Relaxed surfaces of CoAlFe3Si3 (R3)

Miller indices refer to the conventional cell with roughly a = 6.3 Å, c = 7.7 Å. A slab's termination, or an adsorbate's site, needn't be the most stable one. Unless it was free, the lattice is the bulk crystal's, which may come from another functional.

A (10-11) slab (3 Al, 3 Co, 9 Fe and 9 Si atoms, net moment 15.6 μB), relaxed in r2SCAN with the first 8 atoms held:
24
Lattice="4.4767 0 0 0.0706 4.4762 0 0 0 26.2489" pbc="T T F"
Co 0.759 0.747 11.546
Si 1.639 3.037 11.546
Si 3.062 0.76 12.39
Fe 3.96 2.915 12.517
Fe 1.814 3.932 13.699
Si 0.808 1.627 13.835
Fe 2.977 1.767 14.697
Al 4.017 3.954 14.703
Si 1.54 2.715 7.095
Co 0.661 0.538 7.317
Si 2.936 0.735 7.773
Fe 3.841 2.897 7.975
Fe 1.756 3.868 9.194
Si 0.709 1.626 9.396
Fe 2.899 1.699 10.218
Al 3.941 3.902 10.205
Co 0.836 0.812 16.044
Si 1.712 3.089 16.037
Si 3.135 0.824 16.834
Fe 4.025 2.999 16.995
Fe 1.923 3.983 18.223
Si 0.807 1.729 18.418
Fe 2.989 1.896 19.082
Al 4.16 4.1 19.289

A (01-12) slab (4 Al, 4 Co, 12 Fe and 12 Si atoms, net moment 19.1 μB), relaxed in r2SCAN with the first 12 atoms held:
32
Lattice="4.4767 0 0 0 6.2809 0 0 0 26.1891" pbc="T T F"
Fe 4.031 0.829 11.176
Si 0.879 5.267 11.182
Fe 3.048 4.751 11.887
Co 0.9 3.14 12.139
Fe 1.885 0.701 12.729
Si 3.203 2.548 12.74
Al 4.087 0 13.449
Si 1.78 4.747 13.77
Si 0.949 2.126 14.372
Fe 4.102 3.97 14.365
Fe 3.119 1.611 15.077
Co 0.971 0 15.328
Al 3.631 6.259 7.106
Si 1.654 4.615 7.436
Fe 3.986 3.967 7.935
Si 0.835 2.094 8.115
Fe 3.034 1.598 8.706
Co 0.808 6.223 8.921
Fe 1.831 3.81 9.59
Si 3.109 5.687 9.575
Al 4.03 3.153 10.244
Si 1.716 1.58 10.578
Fe 1.956 3.839 15.904
Si 3.263 5.703 15.929
Al 4.156 3.126 16.652
Si 1.866 1.611 16.909
Si 1.046 5.189 17.609
Fe 4.168 0.768 17.668
Fe 3.2 4.819 18.328
Co 1.103 3.066 18.48
Fe 1.889 0.672 19.014
Si 3.366 2.551 19.095

A (11-23) slab (6 Al, 6 Co, 18 Fe and 18 Si atoms, net moment 32.8 μB), relaxed in r2SCAN with the first 16 atoms held:
48
Lattice="4.4767 0 0 -0.0706 9.9466 0 0 0 24.8144" pbc="T T F"
Fe 1.814 1.098 11.1
Si 0.808 5.919 11.098
Co 0.83 3.599 11.323
Si 1.639 8.595 11.369
Al 4.017 0.204 11.557
Fe 2.977 5.205 11.601
Si 3.133 2.845 11.702
Fe 3.96 7.667 11.683
Si 0.879 1.922 13.112
Fe 1.814 7.047 13.114
Co 0.83 9.548 13.337
Si 1.71 4.597 13.383
Fe 3.048 1.208 13.615
Al 4.017 6.153 13.571
Fe 4.031 3.67 13.697
Si 3.133 8.794 13.716
Si 0.915 3.876 7.119
Fe 1.598 9.136 7.197
Si 1.55 6.733 7.324
Al 3.825 8.128 7.327
Co 0.953 1.601 7.409
Si 3.292 0.763 7.527
Fe 3.131 3.117 7.523
Fe 3.822 5.592 7.597
Fe 1.783 5.115 9.029
Si 0.704 9.894 9.158
Co 0.701 7.579 9.314
Si 1.695 2.656 9.371
Fe 2.916 9.175 9.542
Al 3.97 4.206 9.553
Fe 3.974 1.737 9.665
Si 3.028 6.859 9.711
Fe 1.87 3.045 15.114
Si 0.873 7.845 15.129
Si 1.791 0.619 15.367
Co 0.899 5.54 15.355
Al 4.081 2.149 15.597
Si 3.172 4.788 15.704
Fe 3.021 7.144 15.714
Fe 4.043 9.601 15.733
Fe 1.992 8.968 17.023
Si 0.974 3.843 17.181
Co 1.019 1.516 17.316
Si 1.734 6.394 17.532
Fe 3.167 3.209 17.715
Fe 3.968 5.594 17.721
Si 3.302 0.805 17.795
Al 4.219 8.14 17.76

A (11-20) slab (4 Al, 4 Co, 12 Fe and 12 Si atoms, net moment 21.1 μB), relaxed in r2SCAN with the first 13 atoms held:
32
Lattice="4.4767 0 0 0.1413 6.3793 0 0 0 26.2801" pbc="T T F"
Fe 2.836 0.699 10.726
Fe 3.89 3.177 11.508
Fe 1.743 4.731 11.636
Co 0.688 0.951 12.337
Al 3.946 5.451 12.337
Si 2.991 1.552 12.929
Si 0.737 3.184 13.351
Fe 2.907 3.889 13.866
Si 1.639 5.772 13.871
Fe 3.96 6.367 14.648
Fe 1.673 1.541 14.777
Al 3.875 2.261 15.477
Co 0.759 4.14 15.477
Si 0.678 3.6 7.032
Si 1.662 5.787 7.612
Fe 2.935 3.888 7.669
Fe 3.92 6.259 8.273
Fe 1.731 1.574 8.41
Al 3.937 2.212 9.133
Co 0.763 4.158 9.28
Si 3.059 4.713 9.829
Si 0.8 6.362 10.199
Si 1.582 2.584 10.752
Si 3.074 4.742 16.029
Si 0.642 0.011 16.463
Fe 2.822 0.616 16.977
Si 1.594 2.585 17.075
Fe 3.861 3.18 17.888
Fe 1.817 4.791 17.913
Co 0.63 1.013 18.499
Al 4.059 5.406 18.867
Si 2.846 1.386 19.156

A (3-1-21) slab (6 Al, 6 Co, 18 Fe and 18 Si atoms, net moment 33.3 μB), relaxed in r2SCAN with the first 16 atoms held:
48
Lattice="4.4767 0 0 -0.2119 10.0711 0 0 0 24.7181" pbc="T T F"
Al 3.805 2.841 11.048
Fe 3.748 5.259 11.127
Fe 2.695 7.858 11.097
Si 2.991 0.299 11.259
Si 0.525 8.688 11.367
Fe 1.602 3.743 11.49
Co 0.688 1.055 11.634
Si 1.427 6.067 11.68
Al 3.734 6.85 13.038
Fe 2.836 1.797 13.086
Fe 3.678 9.269 13.117
Si 2.921 4.309 13.248
Si 0.667 2.627 13.356
Fe 1.532 7.753 13.479
Co 0.618 5.065 13.624
Si 1.569 0.006 13.67
Al 3.802 4.832 6.829
Fe 3.587 7.263 7.093
Si 2.891 2.375 7.248
Fe 2.616 10.032 7.198
Si 0.643 0.751 7.314
Fe 1.572 5.755 7.533
Si 1.308 8.091 7.592
Co 0.63 3.112 7.747
Al 3.682 8.873 9.014
Fe 3.81 1.237 9.144
Fe 2.762 3.869 9.055
Si 2.854 6.35 9.308
Si 0.577 4.673 9.402
Fe 1.463 9.779 9.47
Co 0.561 7.098 9.645
Si 1.516 2.044 9.683
Al 3.894 0.787 15.049
Fe 2.831 5.797 15.147
Fe 3.782 3.22 15.181
Si 2.83 8.321 15.243
Si 0.609 6.688 15.31
Fe 1.724 1.729 15.427
Si 1.487 4.05 15.584
Co 0.54 9.072 15.616
Fe 3.585 7.087 17.128
Fe 2.72 9.727 17.121
Si 0.784 0.604 17.341
Si 3.058 2.018 17.394
Co 0.773 3.005 17.441
Al 3.333 4.53 17.508
Fe 1.144 5.684 17.453
Si 1.304 8.015 17.632

A (0001) slab (4 Al, 4 Co, 12 Fe and 12 Si atoms, net moment 20.6 μB), relaxed in r2SCAN with the first 14 atoms held:
32
Lattice="6.2809 0 0 3.1405 5.4394 0 0 0 24.335" pbc="T T F"
Fe 2.44 0.451 10.445
Fe 4.67 1.887 10.445
Fe 2.311 3.101 10.445
Si 6.873 1.513 11.227
Si 4.155 4.17 11.227
Si 7.815 5.196 11.227
Co 6.281 3.626 12.015
Al 3.14 1.813 12.32
Fe 1.53 0.074 13.071
Fe 5.452 1.288 13.071
Fe 2.44 4.078 13.071
Si 7.295 2.357 13.852
Si 4.674 3.383 13.852
Si 6.873 5.139 13.852
Al 0 0 6.9
Fe 5.678 2.268 7.86
Fe 7.758 3.783 7.86
Fe 5.406 4.827 7.86
Si 4.155 0.586 8.564
Si 1.571 1.548 8.564
Si 3.696 3.305 8.564
Co 0 0 9.394
Al 6.281 3.626 9.739
Co 3.14 1.813 14.629
Al 0 0 14.886
Fe 5.594 2.272 15.746
Fe 7.798 3.709 15.746
Fe 5.451 4.899 15.746
Si 4.192 0.538 16.403
Si 1.511 1.54 16.403
Si 3.718 3.362 16.403
Co 0 0 17.099

A (02-21) slab (4 Al, 4 Co, 12 Fe and 12 Si atoms, net moment 23 μB), relaxed in r2SCAN with the first 14 atoms held:
32
Lattice="6.2809 0 0 -3.1405 5.5545 0 0 0 24.1216" pbc="T T F"
Si 0.592 3.454 10.25
Si 4.155 0.656 10.309
Al 3.14 4.585 10.323
Fe 2.44 2.369 10.998
Co 0 1.223 11.08
Fe -0.829 5.123 11.065
Si -1.607 2.881 11.91
Fe 1.53 4.727 12.211
Si -2.548 5.344 12.82
Al 3.14 0.92 12.894
Si 1.014 2.546 12.88
Fe 5.452 1.458 13.635
Fe -0.701 4.258 13.569
Co 3.14 3.113 13.651
Fe 1.584 1.035 7.218
Al -0.089 2.743 7.576
Si 3.754 1.581 7.783
Si -2.112 4.404 7.857
Fe 5.624 0.476 8.376
Fe 2.228 3.289 8.364
Co 0.051 4.911 8.509
Si 1.547 1.022 9.407
Fe -1.591 2.858 9.653
Si 1.499 4.732 14.434
Fe 1.462 1.072 14.735
Si -2.09 4.422 15.45
Si 3.712 1.79 15.514
Al -0.065 2.841 15.736
Fe 5.666 0.479 16.09
Co -0.014 5.195 16.087
Fe 2.259 3.504 16.274
Si 1.619 1.312 17.07

A (10-14) slab (6 Al, 6 Co, 18 Fe and 18 Si atoms, net moment 32.3 μB), relaxed in r2SCAN with the first 16 atoms held:
48
Lattice="6.2809 0 0 0 7.713 0 0 0 24.493" pbc="T T F"
Fe 2.44 2.182 10.773
Si 1.014 0.298 10.922
Al 0 5.423 11.148
Si 4.674 1.262 11.271
Fe 4.67 3.532 11.261
Co 3.14 7.232 11.478
Fe 2.311 4.673 11.674
Si 0.592 2.914 11.869
Fe 5.58 7.297 12.624
Si 4.155 5.412 12.773
Al 3.14 2.824 12.999
Fe 1.53 0.934 13.113
Si 1.534 6.377 13.123
Co 0 4.633 13.329
Fe 5.452 2.075 13.526
Si 3.733 0.316 13.72
Al 6.092 2.857 7.257
Si 0.964 5.101 7.29
Fe 2.464 6.918 7.258
Fe 4.691 0.903 7.542
Si 4.786 6.341 7.667
Fe 2.249 2.247 7.905
Co 3.187 4.621 7.885
Si 0.613 0.408 8.148
Fe 5.567 4.664 8.936
Si 4.177 2.81 9.049
Al 3.126 0.358 9.293
Fe 1.546 6.157 9.414
Si 1.487 3.849 9.467
Co 0.002 2.099 9.616
Fe 5.444 7.286 9.844
Si 3.759 5.523 10.045
Fe 2.465 4.705 14.48
Si 0.998 2.83 14.613
Al 6.274 0.234 14.828
Si 4.671 3.748 14.942
Fe 4.664 6.01 15.02
Co 3.124 2.036 15.154
Fe 2.322 7.211 15.41
Si 0.647 5.468 15.569
Fe 5.548 2.123 16.448
Si 4.172 0.218 16.467
Si 1.499 1.198 16.784
Fe 1.412 3.506 16.775
Al 3.064 5.389 16.855
Co 0 7.148 16.946
Fe 5.515 4.54 17.198
Si 3.545 2.86 17.336
